Relaxed crystal structures

CuHg2BSe4 (I-42m), relaxed in r2SCAN+rVV10:
{"group": "I-42m", "cell": {"a": 5.562, "c": 11.55}, "sites": [["Cu", "2a", 0, 0, 0], ["B", "2b", 0, 0, 0.5], ["Hg", "4d", 0, 0.5, 0.25], ["Se", "8i", 0.277, 0.277, 0.0977]]}

Cu2MgSiSe3S (Pmn21), no spin, relaxed in r2SCAN+rVV10:
{"group": "Pmn2_1", "cell": {"a": 7.811, "b": 6.695, "c": 6.377}, "sites": [["Cu", "4b", 0.2399, 0.3158, 0], ["Mg", "2a", 0, 0.8617, -0.0079], ["Si", "2a", 0, 0.18, 0.5068], ["Se", "2a", 0, 0.855, 0.3963], ["S", "2a", 0, 0.1972, 0.8446], ["Se", "4b", 0.2345, 0.3411, 0.375]]}
